Relaxed structures: amorphous Si52Al48 oxynitride with 48% N

A learned potential made each cell by melting and quenching, and DFT then relaxed it at 0 K.

A cell of the glass, with its volume free (Al20N28O30Si21), relaxed in r2SCAN+rVV10:
99
Lattice="10.4758 0 0 0 10.4758 0 0 0 10.4758" pbc="T T T"
Si 3.25 9.868 0.218
N 1.954 0.594 0.318
Al 2.71 2.372 0.388
O 5.631 4.077 0.532
Al 2.857 6.675 0.505
O 6.732 6.692 0.464
Si 6.703 10.215 0.485
N 8.494 10.132 0.565
N 6.686 1.431 0.696
O 1.258 3.251 0.823
O 1.349 5.912 0.771
O 9.604 7.345 0.961
Si 5.601 2.557 1.34
O 9.429 2.701 1.26
Al 5.721 5.671 1.363
Al 8.373 1.361 1.509
Si 9.243 8.836 1.508
O 5.77 9.358 1.463
N 3.994 2.157 1.639
Si 0.18 6.357 1.734
O 4.151 6.494 1.761
O 3.265 9.794 2.017
Al 1.589 0.125 2.08
O 0.039 9.742 2.091
Al 0.333 3.302 2.411
O 9.994 5.027 2.454
O 8.181 8.518 2.683
O 0.878 7.319 2.862
Al 4.812 9.426 2.907
N 6.123 2.691 3.092
O 5.977 5.413 3.132
N 8.333 0.879 3.294
N 0.918 1.374 3.263
Al 4.251 1.933 3.394
Al 4.418 6.369 3.517
Al 9.994 0.146 3.722
N 5.199 0.387 3.989
Si 6.841 1.221 3.966
O 4.892 8.013 4.021
Si 6.417 4.099 4.11
N 0.663 3.781 4.329
O 3.57 5.125 4.267
Al 8.536 8.239 4.342
O 7.984 4.144 4.391
Al 9.546 4.857 4.4
Si 0.394 7.615 4.4
O 9.416 6.669 4.494
Si 1.414 2.238 4.71
N 3.121 2.503 4.651
N 10.134 9.099 4.704
N 1.544 6.847 5.321
O 7.303 8.968 5.319
Si 3.809 3.923 5.369
N 5.519 3.721 5.52
N 6.887 1.211 5.727
Al 1.344 5.046 5.757
Al 5.595 8.036 5.761
Al 5.019 0.612 5.884
O 2.529 9.38 5.868
O 6.482 6.554 5.975
N 0.962 1.284 6.121
Si 2.46 7.792 6.344
O 10.124 4.925 6.377
O 4.051 7.314 6.441
Si 7.352 10.164 6.501
O 2.78 4.412 6.559
Si 2.213 0.281 6.779
Al 6.843 2.845 6.784
O 8.97 2.581 6.896
N 3.698 1.077 7.001
N 5.719 9.616 6.955
Al 9.96 1.235 7.318
N 7.577 4.411 7.411
Si 6.692 5.77 7.37
Si 9.215 4.119 7.498
N 8.637 10.309 7.592
N 2.07 7.332 7.934
O 5.215 5.297 8.038
O 5.872 2.089 8.107
Al 3.832 6.606 8.22
N 1.729 10.1 8.263
O 7.441 6.849 8.385
Si 4.361 1.566 8.497
Si 5.347 9.362 8.615
O 9.892 4.221 8.961
N 4.98 7.793 9.024
Si 1.48 8.496 8.966
N 10.261 1.504 9.166
Si 8.779 9.759 9.228
N 3.583 2.771 9.341
Al 4.578 4.255 9.385
N 4.461 0.037 9.545
Si 0.796 0.266 9.534
N 6.965 9.242 9.466
Si 6.55 7.482 9.572
N 10.376 9.147 9.572
O 3.562 5.636 9.759
Al 10.298 3.048 10.162
N 2.496 8.394 10.386

A cell of the glass, with its volume free (Al19N27O30Si21), relaxed in r2SCAN+rVV10:
97
Lattice="10.1881 0 0 0 10.1881 0 0 0 10.1881" pbc="T T T"
Si 1.346 2.101 0.182
Si 7.697 5.685 0.154
Si 4.663 5.81 0.173
N 8.853 4.402 0.307
Si 9.212 8.061 0.303
N 7.293 1.384 0.536
N 6.182 4.889 0.503
N 3.342 4.964 0.751
O 4.797 7.277 0.807
N 9.995 1.944 0.921
Al 3.76 3.144 0.887
Si 3.588 8.41 1.062
O 10.173 8.994 1.139
O 6.245 9.334 1.072
N 8.197 6.967 1.154
N 2.559 1.886 1.419
O 2.347 7.367 1.437
O 0.781 5.085 1.547
Si 2.309 5.762 1.84
Al 9.632 3.578 1.927
Al 10.16 0.309 2
Si 7.406 1.533 2.227
N 4.981 3.205 2.167
Si 6.312 4.214 2.163
N 3.962 9.516 2.358
N 7.729 3.23 2.496
Si 5.689 9.576 2.597
O 8.549 0.438 2.773
Si 2.833 0.695 2.765
Al 7.722 6.992 2.953
N 1.313 0.191 3.199
N 6.105 0.993 3.19
N 6.644 5.473 3.326
N 2.415 5.429 3.477
Si 4.962 2.319 3.592
N 6.757 8.525 3.588
N 9.944 3.435 3.775
Al 8.148 4.547 4.069
Al 0.754 4.933 4.084
N 9.214 6.143 4.087
N 3.673 1.385 4.241
O 4.466 7.03 4.185
Al 8.084 9.736 4.401
Si 2.911 6.57 4.648
O 9.555 8.719 4.578
N 5.313 3.558 4.685
Al 5.259 5.442 4.745
Al 1.13 9.403 4.698
N 1.603 7.613 4.898
O 8.978 1 5.144
Si 9.39 2.577 5.124
Si 10.102 7.218 5.129
Al 5.758 8.134 5.179
O 4.47 9.267 5.441
N 7.882 3.48 5.638
Si 4.353 0.641 5.705
O 0.937 5.052 5.762
O 3.65 5.664 5.882
Si 6.197 2.986 5.95
O 6.17 6.507 6.108
O 7.161 9.216 6.052
N 5.941 1.322 6.198
O 1.135 10.165 6.236
N 10.151 2.645 6.702
Al 9.988 0.805 6.81
N 9.894 7.28 6.866
Si 6.96 0.255 7.152
O 5.631 3.873 7.172
Al 1.057 4.088 7.189
O 3.684 0.588 7.28
O 2.747 3.42 7.331
Al 8.602 3.478 7.34
Al 3.464 5.036 7.49
O 8.444 0.732 7.64
Si 5.893 6.673 7.783
O 5.129 8.078 7.815
O 2.268 8.234 7.825
O 9.545 4.851 7.919
Si 1.117 7.204 7.945
Si 9.006 6.441 8.018
O 1.828 5.684 8.087
Al 3.722 9.101 8.192
Al 3.156 1.978 8.266
O 6.205 0.054 8.603
O 7.502 3.081 8.628
N 4.802 5.604 8.646
N 7.422 6.314 8.611
Al 5.804 3.767 8.905
O 1.765 1.246 9.051
O 4.396 2.736 9.402
N 10.119 6.944 9.353
O 1.199 3.581 9.562
O 8.251 9.062 9.613
O 3.493 9.261 9.903
Al 0.338 5.072 9.968
Si 7.003 10.054 10.032
Al 8.452 2.586 10.076

A cell of the glass, with its volume free (Al20N28O30Si21), relaxed in r2SCAN+rVV10:
99
Lattice="10.5523 0 0 0 10.5523 0 0 0 10.5523" pbc="T T T"
O 0.734 7.822 0
Al 4.102 5.423 0.085
Al 0.943 6.063 0.157
Al 2.579 8.273 0.169
N 3.458 3.721 0.47
Al 4.163 0.502 0.57
O 6.403 8.456 0.87
O 9.042 3.159 0.976
Si 2.192 2.841 1.165
Si 6.678 6.837 1.172
Al 1.285 0.003 1.442
O 2.691 1.199 1.449
N 5.185 6.023 1.486
O 5.186 0.003 1.847
N 0.948 6.218 2.035
N 2.372 8.888 1.963
Si 6.471 9.609 1.999
O 7.966 10.25 2.007
O 10.4 0.799 2.305
O 10.318 8.844 2.278
N 1.146 3.347 2.39
O 7.758 6.767 2.386
Al 9.858 2.708 2.458
Si 1.044 7.841 2.581
Si 9.398 10.1 2.789
Si 0.74 4.854 3.084
Si 4.737 5.597 3.105
Al 3.922 8.669 3.13
N 5.934 8.801 3.403
O 3.996 4.18 3.456
N 9.639 4.452 3.559
Al 8.26 5.664 3.7
N 3.764 6.905 3.72
O 8.798 2.148 4.04
N 6.248 5.547 4.011
O 1.298 7.811 4.22
Al 6.634 7.389 4.349
N 9.116 10 4.421
N 1.591 5.2 4.539
O 4.02 9.928 4.538
Si 2.447 6.66 4.769
Si 5.665 9.656 4.915
O 6.418 0.495 5.049
Al 3.582 3.391 4.957
N 8.402 7.207 4.97
Si 9.186 3.415 5.076
Al 8.145 0.824 5.234
O 3.096 1.712 5.544
Si 6.264 4.657 5.495
Si 8.994 8.739 5.516
N 7.993 4.563 5.633
O 5.236 3.364 5.734
O 1.68 10.023 5.655
Si 3.148 0.057 5.814
O 0.139 3.279 5.752
N 5.901 8.284 5.855
Si 1.044 4.634 6.069
Al 1.275 8.472 6.313
N 2.475 7.078 6.391
O 8.504 2.128 6.455
Al 8.816 6.095 6.491
O 10.141 8.258 6.525
N 2.615 4.076 6.63
N 5.395 5.59 6.622
O 8.176 9.833 6.625
O 10.476 5.566 6.817
Si 5.827 7.135 7.055
Al 2.564 2.332 7.235
N 3.885 10.248 7.274
Al 4.406 4.28 7.432
N 7.443 6.736 7.739
N 1.552 1.171 8.043
Si 8.418 2.332 8.112
Al 2.859 7.165 8.143
O 3.992 2.676 8.236
O 4.665 7.588 8.195
O 1.588 8.678 8.228
Si 7.918 9.992 8.233
O 7.551 0.965 8.505
Al 4.823 9.37 8.536
Al 2.469 10.279 8.572
O 6.577 9.11 8.726
N 8.007 3.81 8.864
N 9.808 2.244 9.042
Al 6.888 5.189 8.992
N 8.917 8.915 9.104
N 5.136 4.609 9.244
Si 7.711 7.706 9.158
Si 0.66 1.446 9.417
Al 0.128 8.978 9.442
Si 4.479 3.073 9.792
N 2.757 6.525 9.939
Si 9.378 3.64 10.012
O 10.361 4.954 10.024
N 3.643 9.657 9.961
N 7.364 6.475 10.235
N 0.801 10.473 10.215
O 5.098 1.685 10.283
O 1.233 2.552 10.45

A cell of the glass, with its volume free (Al19N27O30Si21), relaxed in r2SCAN+rVV10:
97
Lattice="10.3613 0 0 0 10.3613 0 0 0 10.3613" pbc="T T T"
Si 1.701 2.144 0.193
O 8.82 8.078 0.164
O 9.767 5.618 0.347
N 1.372 7.977 0.311
O 4.139 10.266 0.435
N 8.185 2.004 0.482
Al 8.193 6.476 0.469
Si 10.227 8.783 0.469
O 3.9 7.488 0.885
O 2.982 2.966 0.959
Al 4.129 1.514 1.051
O 1.612 1.005 1.326
Si 6.277 5.029 1.306
N 1.93 5.362 1.316
Al 0.233 4.487 1.447
O 4.652 4.898 1.419
Si 2.388 7.055 1.352
Al 5.411 7.903 1.708
O 6.344 9.505 1.704
Si 3.196 4.384 1.819
N 6.872 6.604 1.816
O 10.187 9.517 1.947
Si 8.156 2.64 2.05
N 6.792 3.731 2.3
N 9.534 3.503 2.616
Al 1.496 10.121 2.573
N 4.78 1.774 2.667
N 3.247 9.828 3.016
Si 6.868 10.212 3.042
N 2.234 7.368 3.083
N 7.438 1.475 3.162
O 9.87 7.236 3.331
Si 6.07 2.623 3.363
O 3.084 3.942 3.382
N 5.084 7.664 3.521
Al 9.571 8.95 3.574
Si 4.156 0.636 3.746
Al 6.819 7.129 3.667
Si 0.902 6.666 3.928
Si 3.567 8.297 3.858
N 7.76 9.026 4.023
N 0.737 4.997 4.229
Si 9.896 3.691 4.297
N 0.681 9.926 4.298
O 5.618 10.325 4.284
Si 1.999 3.914 4.613
N 0.88 2.582 4.672
O 7.361 5.972 4.778
O 3.5 1.542 4.944
O 5.578 3.061 4.917
Si 0.603 1.017 5.243
O 1.089 7.274 5.426
N 3.332 8.765 5.483
Al 6.801 9.667 5.507
N 8.741 3.695 5.591
Si 4.165 2.82 5.738
O 9.485 0.871 5.829
Al 1.557 9.011 5.804
N 3.027 4.088 6.004
Si 8.088 5.28 6.022
O 7.091 0.869 6.265
O 1.621 0.56 6.493
O 9.172 6.301 6.644
Al 8.514 2.1 6.661
O 5.97 8.722 6.828
Al 4.159 8.134 6.915
Al 0.376 6.85 6.996
N 4.329 2.01 7.296
O 7.008 5.155 7.271
O 3.818 6.493 7.256
Al 6.044 1.475 7.464
Si 2.909 5.186 7.454
N 0.697 8.644 7.476
Al 2.902 0.707 7.649
O 8.273 9.117 7.933
N 1.321 5.567 7.956
Al 9.806 9.991 7.998
O 9.452 1.403 8.167
N 7.092 2.703 8.249
Si 6.75 9.075 8.31
N 3.438 9.344 8.34
O 9.087 4.127 8.647
O 3.694 4.32 8.647
Si 7.404 4.357 8.623
N 6.053 0.218 8.85
Si 3.905 2.759 8.856
Al 1.712 8.754 9.029
N 2.563 1.744 9.14
Al 0.254 4.867 9.247
O 5.783 8.255 9.398
Al 9.332 2.504 9.529
Si 4.705 9.581 9.503
O 0.212 9.909 9.65
Al 6.737 1.731 9.833
O 5.049 2.388 10.052
N 7.021 5.102 10.101
N 0.49 3.261 10.305

A cell of the glass, with its volume free (Al19N27O30Si21), relaxed in r2SCAN+rVV10:
97
Lattice="10.253 0 0 0 10.253 0 0 0 10.253" pbc="T T T"
O 6.723 2.442 0.008
Al 1.169 4.464 0.026
Al 4.225 9.177 0.024
N 10.062 7.737 0.079
Si 7.447 1.025 0.179
N 9.719 3.589 0.266
N 7.984 5.928 0.328
Si 1.159 8.811 0.315
N 9.083 1.122 0.785
O 3.581 2.844 1.309
Si 9.07 6.967 1.251
O 5.729 6.707 1.494
O 6.979 0.254 1.65
Si 9.597 2.648 1.729
O 4.59 9.48 1.665
N 1.782 4.771 1.794
O 0.669 9.409 1.79
N 8.113 8.157 1.956
Al 8.838 9.889 1.984
N 0.975 2.112 2.083
Si 2.321 3.198 2.351
Si 6.646 7.548 2.535
N 9.866 6.297 2.709
Si 5.666 10.067 2.666
Al 1.067 0.5 2.913
Si 1.324 5.923 2.924
N 8.729 3.23 2.978
O 2.223 7.25 3.175
O 5.25 1.069 3.501
O 7.123 6.139 3.499
N 9.535 0.188 3.65
N 6.089 8.671 3.656
O 2.563 0.008 3.765
N 2.955 2.945 3.873
Si 8.768 6.263 4.013
O 4.43 5.52 4.077
Al 2.621 8.555 4.242
Al 3.754 1.381 4.33
Si 8.114 3.481 4.438
O 6.534 3.899 4.55
O 1.432 5.137 4.451
Si 5.929 5.368 4.551
Al 3.27 4.39 4.835
Al 9.527 8.997 4.804
O 8.617 7.585 4.908
Si 9.314 1.152 5.082
O 0.963 8.56 5.163
N 8.968 5.046 5.266
Al 5.924 8.146 5.411
O 0.602 1.503 5.495
O 4.026 8.398 5.492
N 8.288 2.331 5.618
Si 0.428 5.04 5.825
O 4.14 1.315 5.979
N 6.231 6.204 6.025
O 8.887 10.09 6.045
N 3.812 4.322 6.633
N 1.053 6.366 6.722
Si 0.959 8.032 6.752
N 0.963 3.845 6.857
Al 7.828 5.627 6.932
O 6.493 8.871 6.858
Si 0.805 2.168 6.999
Al 4.392 2.548 7.106
Si 3.77 8.436 7.162
O 2.214 9.006 7.242
Al 4.961 5.644 7.347
Al 7.953 2.54 7.416
O 6.152 2.652 7.491
Al 2.309 5.136 7.513
O 2.139 1.511 7.628
N 3.688 6.868 7.684
N 10.028 8.535 7.786
Al 8.996 10.089 7.858
N 9.669 1.635 8.015
O 8.201 6.873 8.059
N 7.92 4.218 8.228
N 4.395 9.637 8.211
Si 6.122 9.247 8.396
Al 2.576 0.081 8.512
Si 9.637 7.178 8.752
N 7.415 0.062 8.946
O 4.264 2.835 8.96
Al 6.002 3.543 9.09
O 10.154 5.566 9.097
N 5.449 5.386 9.231
O 2.44 5.222 9.293
Al 3.526 6.606 9.51
Si 8.785 4.695 9.621
N 5.806 8.088 9.626
O 1.031 10.195 9.591
Al 0.195 1.653 9.773
O 1.716 2.73 9.79
O 3.38 0.658 10.069
Si 3.279 2.27 10.11
Si 6.336 6.542 10.182
N 2.68 8.131 10.205
